Relaxed structures from a DFT study of one CO2 molecule in organosilicate glass (SiCOH) with one methyl group to three Si (modelled as Si30C10O55H30)

They can include metastable forms, forms that only their symmetry keeps from distorting, and reference structures, such as a clean host or a free molecule. Many lattices were held, and may come from another functional. Learned potentials proposed many of the starting structures, and made any amorphous part.

A cell of the film with one added CO2 (11 C, 30 H, 57 O and 30 Si atoms), relaxed in r2SCAN+rVV10:
128
Lattice="11.9512 -0.0943 0.067 -0.0942 12.1278 0.0674 0.0664 0.0679 11.9111" pbc="T T T"
O 2.629 5.831 0.112
Si 2.791 2.352 0.198
Si 9.557 11.716 0.291
O 3.002 10.628 0.377
C 5.148 8.386 0.499
O 8.781 3.577 0.607
Si 8.407 5.165 0.632
C 7.883 11.043 0.626
O 3.509 1.043 0.826
O 9.788 6.029 0.814
H 7.943 10.011 0.987
O 1.887 3.009 1.35
O 0.382 6.82 1.269
H 7.346 11.642 1.367
O 11.582 4.25 1.477
Si 2.812 11.775 1.506
O 4.816 8.046 1.568
O 10.575 11.493 1.555
Si 11.085 5.761 1.737
O 1.22 11.981 1.74
H 6.308 4.992 1.86
C 7.269 5.486 2.034
O 11.583 1.762 2.099
Si 0.498 3.203 2.122
H 7.077 6.555 2.167
Si 11.814 0.179 2.281
H 4.705 11.097 2.93
H 7.691 5.099 2.969
H 9.732 8.566 3.042
C 3.622 11.201 3.048
H 4.279 2.614 3.086
H 5.294 1.173 3.229
O 10.66 5.932 3.288
H 3.221 10.208 3.28
H 8.671 10.989 3.349
H 11.464 8.479 3.393
H 5.992 2.771 3.502
H 10.621 10.015 3.531
O 0.852 3.584 3.644
C 5.096 2.156 3.656
C 10.522 8.946 3.699
H 5.447 5.899 3.791
H 8.097 0.385 3.888
H 3.417 11.853 3.901
O 11.645 12.004 3.931
H 7.049 11.024 4.053
C 8.062 11.434 4.138
H 4.801 7.271 4.681
O 2.698 5.041 4.803
C 5.239 6.275 4.795
Si 10.559 5.656 4.882
Si 1.256 4.343 5.007
O 10.774 2.01 5.155
O 9.614 4.37 5.193
Si 11.392 0.515 5.306
H 6.19 6.371 5.329
O 0.107 5.429 5.362
Si 4.729 2.149 5.458
Si 10.167 8.577 5.462
O 9.924 6.958 5.607
Si 4.081 5.165 5.669
O 3.287 1.471 5.837
Si 8.722 11.074 5.824
O 8.29 2.198 5.932
Si 9.723 2.945 5.962
O 4.713 3.695 5.959
O 8.881 9.45 6.019
O 0.794 0.688 6.116
O 10.211 11.696 6.078
O 1.377 3.275 6.217
O 5.844 1.311 6.284
O 11.455 8.976 6.367
H 4.553 8.935 6.479
Si 1.89 1.782 6.587
Si 7.346 1.254 6.869
O 7.747 11.826 6.902
H 4.303 10.607 7.01
O 3.708 5.769 7.12
C 4.477 9.582 7.358
O 10.232 3.144 7.481
O 1.68 9.171 7.702
Si 0.067 9.145 7.799
H 5.439 9.56 7.879
O 1.278 5.956 8.132
H 5.86 6.672 8.085
O 2.055 1.691 8.195
H 7.62 6.485 8.221
O 7.42 1.846 8.355
Si 2.863 6.028 8.445
Si 3.117 9.045 8.459
O 11.474 10.36 8.64
O 11.495 7.775 8.719
C 6.703 6.7 8.781
Si 10.671 3.653 8.947
H 5.083 0.501 9.022
O 10.758 5.27 8.958
O 3.262 7.502 8.987
Si 0.03 6.398 9.077
H 4.138 1.972 9.237
H 6.787 7.713 9.185
O 0.193 3.207 9.271
Si 1.088 1.885 9.486
O 6.364 3.98 9.538
O 0.088 0.636 9.617
C 4.975 1.399 9.639
Si 6.534 2.359 9.627
O 3.213 4.947 9.596
O 3.083 9.95 9.807
O 9.605 3.16 10.035
Si 6.526 5.487 10.142
Si 11.596 11.126 10.05
H 4.728 1.066 10.649
O 0.533 6.43 10.614
O 1.969 2.009 10.825
O 0.789 10.572 10.919
O 10.213 11.047 10.874
O 7.416 2.049 10.964
Si 3.761 5.062 11.123
O 7.822 5.625 11.113
O 5.213 5.771 11.106
Si 2.228 9.9 11.173
Si 8.913 2.53 11.351
O 5.56 8.807 11.351
H 7.365 11.111 11.611
O 3.935 3.556 11.703
O 2.007 8.391 11.694
O 9.73 1.256 11.874
Si 1.425 6.905 11.875

A cell of the film with one added CO2 (11 C, 30 H, 57 O and 30 Si atoms), relaxed in r2SCAN+rVV10:
128
Lattice="11.9512 -0.0943 0.067 -0.0942 12.1278 0.0674 0.0664 0.0679 11.9111" pbc="T T T"
O 2.644 5.834 0.138
Si 2.776 2.326 0.188
Si 9.535 11.707 0.29
O 2.982 10.567 0.452
O 8.791 3.569 0.614
Si 8.399 5.155 0.625
C 7.852 11.033 0.563
O 3.49 1.009 0.809
O 9.771 6.03 0.821
H 7.885 9.99 0.894
O 1.858 2.968 1.335
O 0.367 6.824 1.258
O 5.057 8.244 1.346
H 7.302 11.615 1.308
O 11.583 4.259 1.465
Si 2.741 11.772 1.51
O 10.492 11.511 1.606
O 1.139 12.01 1.626
Si 11.075 5.764 1.733
H 6.29 4.959 1.833
C 7.235 5.486 2.004
C 4.085 8.044 1.964
O 11.528 1.782 2.113
Si 0.48 3.202 2.114
H 7.019 6.555 2.081
Si 11.771 0.198 2.266
O 3.125 7.846 2.6
H 4.325 2.516 3.039
H 7.654 5.145 2.957
H 9.823 8.578 3.049
H 4.488 11.041 3.099
C 3.417 11.266 3.138
H 5.334 1.075 3.235
O 10.662 5.928 3.288
H 8.668 10.921 3.342
H 11.548 8.468 3.432
H 2.889 10.355 3.443
H 6.036 2.679 3.458
C 5.137 2.073 3.628
O 0.863 3.587 3.628
H 10.719 10.012 3.567
C 10.605 8.943 3.724
H 5.463 5.994 3.813
H 8.141 0.346 3.856
H 3.243 12.016 3.914
O 11.7 12.015 3.917
H 7.057 11.012 4.067
C 8.082 11.397 4.13
O 2.731 5.029 4.777
C 5.259 6.312 4.838
H 4.82 7.313 4.801
Si 10.585 5.653 4.881
Si 1.283 4.344 4.986
O 10.803 2.005 5.15
O 9.645 4.365 5.198
Si 11.428 0.513 5.292
O 0.14 5.434 5.346
Si 4.769 2.125 5.429
H 6.214 6.37 5.371
Si 10.219 8.567 5.478
O 9.955 6.951 5.615
Si 4.107 5.146 5.655
O 3.321 1.479 5.836
Si 8.758 11.059 5.814
O 8.316 2.188 5.916
O 4.779 3.686 5.879
Si 9.749 2.936 5.957
O 8.929 9.439 6.026
O 0.829 0.685 6.104
O 10.248 11.685 6.051
O 1.403 3.276 6.197
O 5.874 1.294 6.275
O 11.503 8.943 6.4
H 4.432 9.026 6.394
Si 1.917 1.786 6.576
Si 7.378 1.243 6.858
O 7.789 11.818 6.894
H 4.285 10.665 7.048
O 3.717 5.677 7.127
C 4.454 9.615 7.316
O 10.245 3.121 7.48
H 5.456 9.532 7.748
Si 0.075 9.149 7.845
O 1.688 9.223 7.808
O 1.29 5.972 8.12
H 5.857 6.716 8.104
O 2.067 1.694 8.184
O 7.445 1.836 8.344
H 7.621 6.614 8.279
Si 2.876 6.009 8.437
Si 3.159 9.047 8.48
O 11.426 10.362 8.643
C 6.679 6.757 8.822
O 11.515 7.778 8.772
Si 10.681 3.652 8.939
O 10.766 5.27 8.925
O 3.312 7.485 8.937
H 5.054 0.559 8.959
Si 0.042 6.384 9.079
H 4.137 2.034 9.251
O 0.21 3.22 9.261
H 6.7 7.756 9.268
Si 1.089 1.886 9.467
O 6.38 4 9.472
O 0.069 0.649 9.585
C 4.976 1.436 9.61
Si 6.546 2.381 9.594
O 3.195 4.947 9.616
O 3.227 9.897 9.867
O 9.623 3.169 10.037
Si 11.617 11.135 10.043
Si 6.527 5.486 10.134
H 4.752 1.073 10.615
O 0.545 6.357 10.617
O 1.97 1.987 10.806
O 0.883 10.601 10.827
O 7.409 2.089 10.946
O 10.273 11.026 10.924
Si 3.76 5.05 11.136
O 7.836 5.593 11.091
O 5.221 5.73 11.112
Si 2.276 9.877 11.174
Si 8.914 2.536 11.343
H 7.353 11.138 11.537
O 1.973 8.369 11.649
O 3.918 3.539 11.713
O 9.71 1.243 11.847
Si 1.417 6.881 11.873

A cell of the film with one added CO2 (11 C, 30 H, 57 O and 30 Si atoms), relaxed in r2SCAN+rVV10:
128
Lattice="11.9512 -0.0943 0.067 -0.0942 12.1278 0.0674 0.0664 0.0679 11.9111" pbc="T T T"
O 2.615 5.811 0.084
Si 2.785 2.337 0.184
Si 9.542 11.72 0.302
O 2.99 10.59 0.429
O 8.792 3.593 0.607
Si 8.408 5.18 0.621
C 7.861 11.048 0.595
O 3.5 1.025 0.813
O 9.787 6.045 0.829
H 7.901 10.004 0.922
O 1.87 2.987 1.331
O 0.399 6.814 1.278
H 7.324 11.629 1.351
O 11.581 4.256 1.466
Si 2.764 11.779 1.504
O 10.514 11.512 1.604
Si 11.088 5.765 1.742
O 1.163 12.006 1.652
H 6.308 4.963 1.838
C 7.24 5.517 1.994
H 6.991 6.582 2.05
O 11.55 1.778 2.114
Si 0.491 3.204 2.111
Si 11.789 0.194 2.275
O 3.345 7.401 2.521
H 7.669 5.212 2.954
H 4.301 2.553 3.079
H 9.696 8.574 3.078
H 4.543 11.045 3.054
C 3.473 11.267 3.116
H 5.339 1.129 3.24
O 10.686 5.931 3.299
C 2.552 7.642 3.345
H 11.439 8.491 3.378
H 2.956 10.352 3.429
H 8.609 10.927 3.356
H 6.008 2.74 3.507
H 10.596 10.024 3.544
O 0.87 3.593 3.624
C 5.121 2.112 3.659
C 10.506 8.953 3.711
H 5.47 5.937 3.809
H 8.085 0.346 3.889
H 3.305 12.008 3.901
O 11.7 12.009 3.925
H 7.008 11.008 4.106
O 1.771 7.911 4.173
C 8.033 11.396 4.155
O 2.735 5.034 4.769
Si 10.593 5.652 4.893
C 5.33 6.214 4.855
H 5.018 7.263 4.882
Si 1.289 4.334 4.991
O 10.797 2.004 5.147
O 9.642 4.368 5.202
Si 11.414 0.508 5.296
O 0.14 5.411 5.366
H 6.298 6.142 5.363
Si 4.747 2.106 5.46
Si 10.195 8.574 5.479
O 9.966 6.953 5.624
Si 4.104 5.128 5.67
O 3.311 1.42 5.844
Si 8.734 11.055 5.829
O 8.311 2.189 5.923
Si 9.745 2.936 5.957
O 4.71 3.651 5.959
O 8.903 9.436 6.047
O 10.225 11.684 6.044
O 0.804 0.678 6.124
O 1.43 3.259 6.19
O 5.871 1.287 6.289
H 4.392 9.009 6.383
O 11.483 8.979 6.381
Si 1.913 1.761 6.583
Si 7.376 1.246 6.871
O 7.782 11.821 6.918
H 4.268 10.651 7.032
O 3.696 5.736 7.105
C 4.43 9.601 7.303
O 10.248 3.116 7.479
H 5.435 9.51 7.725
Si 0.055 9.157 7.828
O 1.668 9.22 7.798
O 1.277 5.967 8.136
H 5.859 6.703 8.087
O 2.066 1.687 8.191
H 7.623 6.598 8.257
O 7.447 1.848 8.353
Si 2.865 6.018 8.434
Si 3.137 9.048 8.476
O 11.415 10.363 8.647
O 11.484 7.776 8.733
C 6.684 6.752 8.801
Si 10.68 3.649 8.939
O 10.753 5.267 8.926
H 5.065 0.561 8.968
O 3.287 7.491 8.954
Si 0.02 6.394 9.074
H 4.143 2.035 9.247
H 6.712 7.759 9.23
O 0.21 3.221 9.262
Si 1.087 1.886 9.472
O 6.392 4.006 9.486
O 0.065 0.652 9.59
C 4.98 1.441 9.615
Si 6.549 2.386 9.606
O 3.221 4.936 9.581
O 3.206 9.906 9.856
O 9.623 3.162 10.037
Si 11.608 11.138 10.046
Si 6.533 5.5 10.132
H 4.749 1.08 10.619
O 0.5 6.399 10.62
O 1.967 1.99 10.812
O 0.868 10.602 10.837
O 10.26 11.041 10.924
O 7.412 2.089 10.958
Si 3.765 5.051 11.111
O 7.842 5.626 11.088
O 5.221 5.747 11.099
Si 2.269 9.883 11.174
Si 8.916 2.545 11.351
H 7.347 11.158 11.579
O 3.929 3.543 11.694
O 1.963 8.38 11.659
O 9.714 1.258 11.871
Si 1.416 6.888 11.859

A cell of the film with one added CO2 (11 C, 30 H, 57 O and 30 Si atoms), relaxed in r2SCAN+rVV10:
128
Lattice="11.9512 -0.0943 0.067 -0.0942 12.1278 0.0674 0.0664 0.0679 11.9111" pbc="T T T"
O 2.591 5.85 0.099
Si 2.766 2.343 0.196
Si 9.585 11.727 0.303
O 3.011 10.607 0.429
O 8.752 3.561 0.63
Si 8.363 5.147 0.628
C 7.901 11.049 0.571
O 3.492 1.041 0.834
O 9.739 6.011 0.826
H 7.941 10.006 0.902
O 1.842 2.994 1.331
O 0.339 6.813 1.262
H 7.355 11.63 1.32
O 11.544 4.245 1.475
Si 2.787 11.78 1.523
O 10.547 11.495 1.606
Si 11.043 5.755 1.736
O 1.188 11.994 1.707
H 6.261 4.942 1.851
C 7.195 5.495 2
H 6.953 6.562 2.046
O 11.548 1.764 2.129
Si 0.466 3.204 2.119
Si 11.803 0.185 2.303
H 4.344 2.542 3.033
H 7.626 5.198 2.962
H 9.794 8.571 3.037
H 4.614 11.077 3.024
C 3.536 11.24 3.108
H 5.352 1.104 3.24
O 10.633 5.928 3.291
H 8.7 10.959 3.343
H 11.523 8.46 3.394
H 3.075 10.28 3.372
H 6.05 2.708 3.472
H 10.699 10.007 3.527
C 5.149 2.101 3.631
O 0.846 3.595 3.631
C 10.586 8.94 3.696
H 5.489 6 3.833
H 8.175 0.385 3.86
H 3.341 11.936 3.928
O 11.682 12.009 3.954
H 7.085 11.055 4.059
C 8.111 11.435 4.128
O 2.723 5.042 4.747
H 4.744 7.328 4.722
C 5.225 6.351 4.832
Si 10.577 5.67 4.888
Si 1.275 4.364 4.977
O 10.792 2.02 5.161
O 9.643 4.385 5.233
Si 11.418 0.53 5.322
O 0.141 5.464 5.334
Si 4.763 2.154 5.427
H 6.151 6.482 5.402
Si 10.221 8.59 5.459
Si 4.087 5.17 5.641
O 9.963 6.976 5.622
O 3.308 1.511 5.819
Si 8.758 11.081 5.822
O 8.305 2.208 5.936
O 4.77 3.716 5.875
Si 9.741 2.948 5.978
O 8.933 9.46 6.007
O 0.822 0.716 6.129
O 10.24 11.714 6.099
O 1.396 3.309 6.198
O 5.856 1.324 6.287
H 4.484 8.955 6.431
O 11.515 8.995 6.361
Si 1.916 1.822 6.577
Si 7.362 1.254 6.864
O 7.76 11.829 6.879
H 4.288 10.612 7.026
O 3.664 5.691 7.108
C 4.467 9.575 7.333
O 10.245 3.117 7.502
Si 0.073 9.163 7.814
O 1.687 9.207 7.807
H 5.459 9.528 7.793
H 5.867 6.458 7.998
O 1.249 5.982 8.121
O 2.087 1.753 8.186
H 7.617 6.54 8.278
O 7.433 1.829 8.357
Si 2.835 6 8.431
Si 3.156 9.024 8.488
O 11.438 10.366 8.644
O 11.457 7.787 8.699
C 6.635 6.626 8.756
O 10.729 5.282 8.935
Si 10.673 3.663 8.958
O 3.287 7.464 8.954
H 5.19 0.349 9.143
Si 11.948 6.317 9.132
H 6.52 7.652 9.118
O 8.251 9.63 9.139
H 4.174 1.791 9.184
O 0.211 3.256 9.283
O 0.076 0.683 9.532
Si 1.099 1.923 9.464
O 6.314 3.918 9.547
Si 6.539 2.305 9.637
O 3.157 4.925 9.597
C 5.014 1.293 9.672
O 3.23 9.873 9.872
C 8.736 8.974 9.977
Si 11.646 11.174 10.021
O 9.621 3.174 10.06
Si 6.484 5.429 10.137
O 0.492 6.436 10.602
H 4.733 1.038 10.695
O 1.965 1.983 10.814
O 9.193 8.307 10.82
O 0.917 10.668 10.814
O 10.308 11.07 10.913
O 7.441 2.017 10.964
Si 3.718 5.062 11.118
O 7.789 5.564 11.092
O 5.176 5.751 11.086
Si 2.283 9.9 11.181
Si 8.923 2.527 11.365
H 7.397 11.163 11.548
O 3.898 3.559 11.709
O 1.918 8.415 11.686
O 9.764 1.265 11.884
Si 1.378 6.916 11.866

A cell of the film with one added CO2 (11 C, 30 H, 57 O and 30 Si atoms), relaxed in r2SCAN+rVV10:
128
Lattice="11.9512 -0.0943 0.067 -0.0942 12.1278 0.0674 0.0664 0.0679 11.9111" pbc="T T T"
O 2.621 5.802 0.164
Si 2.776 2.298 0.255
Si 9.558 11.639 0.358
O 3.002 10.548 0.502
O 8.783 3.5 0.65
Si 8.363 5.077 0.649
C 7.891 10.928 0.644
O 3.5 0.988 0.876
O 9.724 5.967 0.871
H 7.957 9.892 0.993
O 0.34 6.768 1.313
O 1.858 2.943 1.402
H 7.323 11.511 1.374
O 11.559 4.205 1.499
Si 2.775 11.739 1.576
O 10.539 11.448 1.655
O 1.175 11.969 1.728
H 6.301 4.641 1.843
Si 11.04 5.707 1.771
H 6.722 6.36 1.937
C 7.128 5.347 1.978
O 11.532 1.732 2.155
Si 0.467 3.163 2.161
Si 11.793 0.154 2.333
H 7.567 5.187 2.968
H 10.087 8.572 3.001
H 4.294 2.63 3.129
H 4.579 11.096 3.136
H 5.234 1.137 3.232
C 3.495 11.228 3.181
O 10.631 5.868 3.324
H 8.735 10.933 3.328
O 7.622 8.187 3.358
H 3.06 10.257 3.446
H 6.02 2.691 3.518
H 11.755 8.361 3.557
H 11.003 9.948 3.631
C 5.095 2.122 3.678
O 0.828 3.551 3.68
H 8.742 0.481 3.808
C 10.813 8.885 3.754
H 5.505 5.906 3.908
C 6.834 8.802 3.962
H 7.222 11.585 3.999
H 3.259 11.925 3.989
O 11.698 11.993 3.99
C 8.312 11.588 4.093
O 6.038 9.424 4.548
O 2.724 4.969 4.81
H 4.7 7.235 4.755
Si 10.572 5.624 4.92
C 5.212 6.278 4.893
Si 1.265 4.31 5.031
O 10.804 1.974 5.218
O 9.642 4.339 5.27
Si 11.45 0.492 5.37
O 0.135 5.42 5.378
Si 4.762 2.115 5.485
H 6.119 6.442 5.485
Si 10.261 8.543 5.468
O 9.947 6.939 5.63
Si 4.079 5.106 5.718
Si 8.817 11.08 5.799
O 3.32 1.467 5.903
O 8.941 9.444 5.904
O 8.316 2.166 5.979
Si 9.75 2.908 6.023
O 4.776 3.663 5.979
O 0.851 0.665 6.171
O 10.299 11.657 6.168
O 5.876 1.26 6.29
O 1.387 3.258 6.256
H 4.458 8.863 6.509
O 11.483 8.924 6.465
Si 1.922 1.778 6.646
Si 7.373 1.192 6.884
O 7.786 11.771 6.863
H 4.257 10.528 7.059
O 3.652 5.655 7.172
C 4.441 9.502 7.396
O 10.254 3.086 7.543
H 5.436 9.47 7.849
Si 0.056 9.104 7.909
O 1.67 9.142 7.88
H 5.837 6.617 8.111
O 1.236 5.926 8.183
H 7.602 6.438 8.238
O 2.067 1.696 8.255
O 7.427 1.735 8.391
Si 2.822 5.949 8.499
Si 3.138 8.968 8.561
O 11.441 10.329 8.707
C 6.683 6.635 8.803
O 11.459 7.738 8.819
H 5.034 0.456 9.024
Si 10.668 3.607 9.01
O 10.72 5.226 9.015
O 3.268 7.409 9.037
Si 11.945 6.257 9.21
H 6.764 7.642 9.224
H 4.124 1.936 9.309
O 0.203 3.201 9.342
Si 1.085 1.867 9.538
O 6.352 3.899 9.519
O 0.064 0.628 9.636
Si 6.53 2.281 9.643
C 4.961 1.337 9.669
O 3.149 4.866 9.658
O 3.216 9.83 9.938
O 9.608 3.079 10.083
Si 6.509 5.399 10.146
Si 11.629 11.111 10.1
H 4.737 0.983 10.678
O 0.51 6.347 10.675
O 1.96 1.952 10.881
O 0.899 10.601 10.894
O 7.401 1.997 10.993
O 10.284 10.98 10.975
O 7.818 5.511 11.104
O 5.198 5.691 11.104
Si 3.736 5.011 11.169
Si 2.274 9.846 11.249
Si 8.902 2.455 11.394
H 7.397 11 11.614
O 1.927 8.354 11.744
O 3.913 3.511 11.77
O 9.7 1.174 11.922
Si 1.395 6.854 11.928

A cell of the film with one added CO2 (11 C, 30 H, 57 O and 30 Si atoms), relaxed in r2SCAN+rVV10:
128
Lattice="11.9512 -0.0943 0.067 -0.0942 12.1278 0.0674 0.0664 0.0679 11.9111" pbc="T T T"
O 2.615 5.781 0.131
Si 2.762 2.319 0.165
Si 9.506 11.721 0.197
O 2.955 10.57 0.379
C 7.806 11.113 0.519
O 8.967 3.546 0.554
O 3.49 0.99 0.738
Si 8.517 5.107 0.696
O 9.844 6.045 0.882
H 7.814 10.071 0.857
O 0.417 6.918 1.187
H 7.303 11.72 1.277
O 1.919 2.942 1.383
Si 2.714 11.767 1.439
O 11.716 4.332 1.492
O 10.45 11.58 1.528
O 1.111 12.03 1.533
Si 11.184 5.829 1.747
H 6.483 4.721 1.972
O 11.535 1.829 2.054
Si 0.53 3.216 2.133
C 7.407 5.281 2.139
Si 11.752 0.235 2.187
H 7.137 6.326 2.318
H 7.888 4.887 3.041
H 4.462 11.081 3.033
H 4.187 2.56 3.103
H 9.64 8.555 3.065
C 3.381 11.251 3.067
H 5.231 1.136 3.204
O 10.838 6.021 3.314
H 11.387 8.599 3.34
H 2.905 10.3 3.335
H 4.806 5.689 3.441
H 8.364 10.817 3.41
H 5.908 2.742 3.48
H 10.44 10.069 3.514
C 5.026 2.111 3.648
O 0.873 3.556 3.669
C 10.427 8.995 3.687
O 11.69 12.026 3.833
H 7.906 0.271 3.918
H 3.159 11.965 3.864
C 7.861 11.332 4.231
H 6.832 10.956 4.288
C 5.164 5.957 4.44
H 6.213 5.675 4.499
H 5.095 7.043 4.538
O 2.638 5.03 4.918
Si 10.603 5.662 4.873
O 9.624 4.37 5.041
O 10.791 2.009 5.067
Si 1.232 4.271 5.071
Si 11.396 0.508 5.209
Si 4.706 2.064 5.458
O 0.077 5.338 5.458
Si 10.18 8.599 5.464
Si 4.095 5.083 5.641
O 9.963 6.965 5.603
O 8.296 2.201 5.82
Si 9.727 2.956 5.846
O 3.293 1.342 5.858
Si 8.696 11.067 5.858
O 10.196 11.691 5.938
O 4.642 3.594 6.002
O 0.773 0.617 6.061
O 8.926 9.458 6.109
O 5.877 1.255 6.235
O 1.387 3.168 6.24
O 7.108 7.258 6.237
O 11.521 8.977 6.303
H 4.562 9.144 6.346
Si 1.885 1.666 6.587
C 7.494 6.249 6.681
Si 7.377 1.309 6.833
H 4.334 10.799 6.94
O 7.83 11.896 6.981
O 7.853 5.232 7.129
O 3.939 5.822 7.075
C 4.518 9.764 7.248
O 10.24 3.157 7.359
Si 0.129 9.183 7.737
O 1.735 9.338 7.657
H 5.498 9.72 7.732
O 1.465 5.954 8.07
O 2.034 1.535 8.193
O 7.418 2.044 8.258
Si 3.049 6.109 8.38
Si 3.192 9.181 8.369
H 5.887 7.169 8.481
O 11.664 7.77 8.645
O 11.42 10.344 8.581
H 5.002 0.846 8.799
Si 10.714 3.671 8.811
O 10.897 5.277 8.774
O 3.368 7.625 8.831
Si 0.175 6.377 8.973
H 7.597 7.363 8.957
O 0.204 3.152 9.146
H 4.121 2.308 9.233
C 6.586 7.152 9.317
C 4.959 1.671 9.518
Si 1.053 1.821 9.456
Si 6.548 2.589 9.53
O 6.407 4.22 9.48
O 3.413 5.1 9.59
O 11.983 0.501 9.699
O 3.2 10.014 9.769
O 9.64 3.252 9.921
H 6.306 7.974 9.987
Si 11.58 11.067 10.014
Si 6.544 5.616 10.32
H 4.757 1.235 10.499
O 0.587 6.357 10.54
O 1.902 2.014 10.807
O 0.826 10.493 10.794
O 7.419 2.242 10.87
O 10.225 10.941 10.879
Si 2.28 9.872 11.092
Si 8.964 2.581 11.225
Si 3.802 5.064 11.168
O 7.889 5.623 11.22
O 5.266 5.709 11.355
O 2.09 8.332 11.516
H 7.28 11.234 11.511
O 9.715 1.229 11.635
O 3.896 3.52 11.651
Si 1.457 6.889 11.796

A cell of the film (10 C, 30 H, 55 O and 30 Si atoms), relaxed in r2SCAN+rVV10:
125
Lattice="11.9512 -0.0943 0.067 -0.0942 12.1278 0.0674 0.0664 0.0679 11.9111" pbc="T T T"
O 2.635 5.847 0.132
Si 2.779 2.351 0.197
Si 9.549 11.713 0.294
O 3.001 10.616 0.411
O 8.79 3.58 0.612
Si 8.399 5.165 0.624
C 7.87 11.033 0.581
O 3.497 1.041 0.827
O 9.772 6.04 0.823
H 7.915 9.989 0.905
O 1.861 2.998 1.342
O 0.373 6.826 1.273
H 7.325 11.609 1.334
O 11.571 4.261 1.473
Si 2.77 11.785 1.506
O 10.522 11.507 1.597
Si 11.073 5.77 1.739
O 1.169 12.007 1.664
H 6.301 4.938 1.842
C 7.232 5.493 2.001
O 11.543 1.778 2.105
Si 0.478 3.208 2.118
H 6.985 6.557 2.066
Si 11.789 0.196 2.275
H 7.661 5.181 2.96
H 4.572 11.071 3.031
H 4.309 2.541 3.062
H 9.779 8.583 3.057
C 3.493 11.238 3.101
H 5.319 1.101 3.241
O 10.656 5.936 3.293
H 8.657 10.938 3.35
H 11.507 8.474 3.419
H 3.025 10.28 3.357
H 6.019 2.703 3.482
C 5.121 2.093 3.645
O 0.845 3.585 3.637
H 10.679 10.018 3.566
C 10.568 8.948 3.723
H 5.45 5.937 3.803
H 8.119 0.355 3.874
H 3.291 11.933 3.92
O 11.69 12.018 3.927
H 7.045 11.014 4.076
C 8.067 11.406 4.141
H 4.785 7.285 4.723
O 2.712 5.028 4.782
C 5.235 6.292 4.814
Si 10.572 5.655 4.886
Si 1.267 4.339 4.996
O 10.791 2.007 5.16
O 9.631 4.367 5.198
Si 11.416 0.515 5.302
Si 4.752 2.126 5.446
O 0.125 5.432 5.355
H 6.184 6.388 5.351
Si 10.2 8.571 5.481
O 9.944 6.954 5.621
Si 4.089 5.146 5.66
O 3.306 1.469 5.844
Si 8.744 11.062 5.823
O 8.306 2.192 5.931
O 4.748 3.683 5.911
Si 9.738 2.941 5.964
O 8.912 9.442 6.035
O 0.813 0.685 6.121
O 10.235 11.685 6.057
O 1.392 3.272 6.206
O 5.863 1.297 6.286
H 4.459 8.98 6.41
O 11.49 8.956 6.391
Si 1.906 1.783 6.588
Si 7.367 1.245 6.869
O 7.777 11.821 6.905
H 4.283 10.634 7.018
O 3.699 5.702 7.123
C 4.455 9.594 7.316
O 10.241 3.139 7.484
Si 0.068 9.157 7.835
O 1.681 9.216 7.788
H 5.449 9.532 7.77
O 1.274 5.974 8.13
H 5.861 6.704 8.091
O 2.063 1.701 8.196
H 7.624 6.568 8.251
O 7.436 1.836 8.357
Si 2.861 6.012 8.441
Si 3.147 9.043 8.474
O 11.434 10.375 8.636
C 6.691 6.738 8.8
O 11.499 7.789 8.76
Si 10.676 3.662 8.947
O 10.754 5.28 8.948
O 3.293 7.486 8.95
H 5.053 0.547 8.987
Si 0.029 6.4 9.087
H 6.738 7.744 9.229
H 4.135 2.025 9.255
O 0.206 3.23 9.268
Si 1.087 1.899 9.479
O 6.373 3.995 9.493
O 0.067 0.662 9.594
C 4.97 1.432 9.627
Si 6.54 2.376 9.611
O 3.19 4.947 9.614
O 3.208 9.9 9.854
O 9.617 3.166 10.039
Si 11.616 11.145 10.04
Si 6.525 5.49 10.132
H 4.738 1.08 10.635
O 0.534 6.397 10.624
O 1.967 2.005 10.819
O 0.875 10.61 10.83
O 10.267 11.036 10.914
O 7.41 2.081 10.959
Si 3.756 5.069 11.134
O 7.83 5.607 11.093
O 5.215 5.757 11.098
Si 2.274 9.893 11.173
Si 8.914 2.538 11.35
H 7.363 11.142 11.56
O 3.922 3.56 11.715
O 1.964 8.397 11.679
O 9.716 1.25 11.861
Si 1.418 6.904 11.88
